Relaxed structures: F-43m ZnS(110) on I4/mmm Sr2ZnN2(001)

3 cells of ZnS(110) on 4 of Sr2ZnN2(001), with [001] along [1-10]; the film is strained by +1.1% and −4.6% in the plane and +0.8% along its normal. The learned potential PET-MAD placed the film on the substrate, for up to three pairs of terminations. DFT then relaxed up to 6 Å on each side of the interface, with the rest of the substrate held and the rest of the film rigid, and the same atoms of each slab alone.

The interface (32 N, 30 S, 32 Sr and 46 Zn atoms), relaxed in r2SCAN+rVV10:
140
Lattice="3.8412 3.8412 0 -7.6824 7.6824 0 0 0 57.6" pbc="T T F"
Sr -3.836 3.843 7.076
Sr 0.005 3.843 7.076
Sr -7.677 7.684 7.076
Sr -3.836 7.684 7.076
N -1.917 1.92 7.366
N -5.758 5.762 7.366
N -1.917 5.762 7.366
N -5.758 9.603 7.366
Zn -1.919 1.922 9.186
Zn 1.922 1.922 9.186
Zn -5.76 5.763 9.186
Zn -1.919 5.763 9.186
N 1.92 1.92 11.01
N -1.922 5.762 11.01
N 1.92 5.762 11.01
N -1.922 9.603 11.01
Sr -0.004 3.841 11.192
Sr 3.837 3.841 11.192
Sr -3.845 7.682 11.192
Sr -0.004 7.682 11.192
Sr -1.921 1.921 13.536
Sr 1.921 1.921 13.536
Sr -5.762 5.762 13.536
Sr -1.921 5.762 13.536
N 0 0 13.732
N -3.841 3.841 13.732
N 0 3.841 13.732
N -3.841 7.682 13.732
Zn 0 0 15.559
Zn -3.841 3.841 15.559
Zn 0 3.841 15.559
Zn -3.841 7.682 15.559
N 0 0 17.385
N -3.841 3.841 17.385
N 0 3.841 17.385
N -3.841 7.682 17.385
Sr -1.921 1.921 17.581
Sr 1.921 1.921 17.581
Sr -5.762 5.762 17.581
Sr -1.921 5.762 17.581
Sr 0 0 19.928
Sr -3.841 3.841 19.928
Sr 0 3.841 19.928
Sr -3.841 7.682 19.928
N -1.921 1.921 20.124
N 1.921 1.921 20.124
N -5.762 5.762 20.124
N -1.921 5.762 20.124
Zn -1.921 1.921 21.951
Zn 1.921 1.921 21.951
Zn -5.762 5.762 21.951
Zn -1.921 5.762 21.951
N -1.921 1.921 23.777
N 1.921 1.921 23.777
N -5.762 5.762 23.777
N -1.921 5.762 23.777
Sr 0 0 23.973
Sr -3.841 3.841 23.973
Sr 0 3.841 23.973
Sr -3.841 7.682 23.973
Sr -1.926 5.773 26.327
Sr -5.748 9.595 26.325
Sr -1.92 9.601 26.297
N -0.012 0.011 26.407
N -3.827 3.827 26.41
Sr 1.916 5.754 26.383
N -3.838 7.682 26.485
N -0.002 3.835 26.856
Zn 0.018 0.029 28.225
Zn -3.806 3.852 28.229
Zn -3.845 7.67 28.301
Zn -0.041 3.786 28.67
N 0.012 0.046 30.016
N -3.783 3.837 30.02
N -3.832 7.675 30.115
Sr -5.737 5.771 30.406
Sr -1.948 5.885 30.433
Sr -5.626 9.559 30.421
N -0.046 3.777 30.557
Sr 1.924 5.75 30.593
Zn 0.107 3.899 32.472
S 2.349 3.566 33.087
S -0.206 6.138 33.094
S -2.748 8.708 33.232
Zn -2.236 6.618 33.838
Zn -4.843 9.217 33.823
S -0.817 2.955 34.852
Zn 3.111 4.532 35.037
Zn 0.762 6.888 35.046
S -3.452 5.367 35.21
Zn -5.699 5.758 35.163
S -6.091 8.005 35.204
Zn -0.027 3.744 36.908
S 2.288 3.555 36.997
S -0.218 6.059 36.999
S -2.825 8.632 37.038
Zn -2.488 6.356 37.079
Zn -5.102 8.967 37.075
S -0.899 2.874 38.931
Zn 3.223 4.436 38.931
S -3.459 5.435 38.931
Zn 0.663 6.996 38.931
S -6.02 7.995 38.931
Zn -1.898 9.557 38.931
S 2.302 3.514 40.845
Zn 0.022 3.795 40.845
S -0.258 6.075 40.845
Zn -2.538 6.356 40.845
S -2.819 8.636 40.845
Zn -5.099 8.917 40.845
S -0.899 2.874 42.759
Zn 3.223 4.436 42.759
S -3.459 5.435 42.759
Zn 0.663 6.996 42.759
S -6.02 7.995 42.759
Zn -1.898 9.557 42.759
S 2.302 3.514 44.674
Zn 0.022 3.795 44.673
S -0.258 6.075 44.674
Zn -2.538 6.356 44.673
S -2.819 8.636 44.674
Zn -5.099 8.917 44.673
S -0.881 2.888 46.611
Zn 3.235 4.444 46.553
S -3.442 5.449 46.611
Zn 0.675 7.005 46.553
S -6.002 8.01 46.611
Zn -1.886 9.566 46.553
S 2.302 3.51 48.465
S -0.259 6.071 48.465
S -2.82 8.632 48.465
Zn 0.015 3.785 48.595
Zn -2.546 6.346 48.595
Zn -5.106 8.906 48.595
Zn -0.345 0.863 49.953
Zn -2.906 3.424 49.953
Zn -5.467 5.985 49.953
S -0.824 2.944 50.56
S -3.384 5.505 50.56
S -5.945 8.066 50.56

The strained slab of F-43m ZnS(110) alone (30 S and 30 Zn atoms), relaxed in r2SCAN+rVV10:
60
Lattice="3.8412 3.8412 0 -7.6824 7.6824 0 0 0 30.72" pbc="T T F"
S 2.387 3.59 6.602
S -0.174 6.15 6.601
S -2.735 8.711 6.602
Zn 0.306 4.069 7.208
Zn -2.255 6.631 7.208
Zn -4.816 9.192 7.208
Zn 3.227 4.431 8.567
Zn 0.666 6.991 8.567
Zn -1.894 9.552 8.567
S -0.889 2.875 8.698
S -3.449 5.436 8.698
S -6.01 7.997 8.699
S 2.331 3.534 10.553
Zn 0.045 3.809 10.609
S -0.23 6.094 10.553
Zn -2.515 6.37 10.609
S -2.791 8.655 10.553
Zn -5.076 8.931 10.609
S -0.89 2.877 12.49
Zn 3.232 4.439 12.49
S -3.451 5.438 12.49
Zn 0.671 7 12.49
S -6.011 7.999 12.49
Zn -1.889 9.56 12.49
S 2.311 3.517 14.404
Zn 0.031 3.799 14.404
S -0.25 6.078 14.404
Zn -2.53 6.359 14.404
S -2.811 8.639 14.404
Zn -5.09 8.92 14.404
S -0.89 2.877 16.319
Zn 3.232 4.439 16.318
S -3.451 5.438 16.319
Zn 0.671 7 16.318
S -6.011 7.999 16.319
Zn -1.889 9.56 16.318
S 2.311 3.517 18.233
Zn 0.031 3.799 18.233
S -0.25 6.078 18.233
Zn -2.53 6.359 18.233
S -2.811 8.639 18.233
Zn -5.09 8.92 18.233
Zn -0.597 0.606 20.112
Zn -3.158 3.167 20.112
Zn -5.719 5.728 20.112
S -0.872 2.891 20.171
S -3.433 5.452 20.171
S -5.994 8.013 20.171
S 2.311 3.514 22.024
S -0.25 6.074 22.024
S -2.811 8.635 22.024
Zn 0.024 3.788 22.154
Zn -2.537 6.349 22.154
Zn -5.098 8.91 22.154
Zn -0.337 0.866 23.513
Zn -2.898 3.427 23.513
Zn -5.458 5.988 23.513
S -0.815 2.947 24.119
S -3.376 5.508 24.119
S -5.936 8.069 24.119
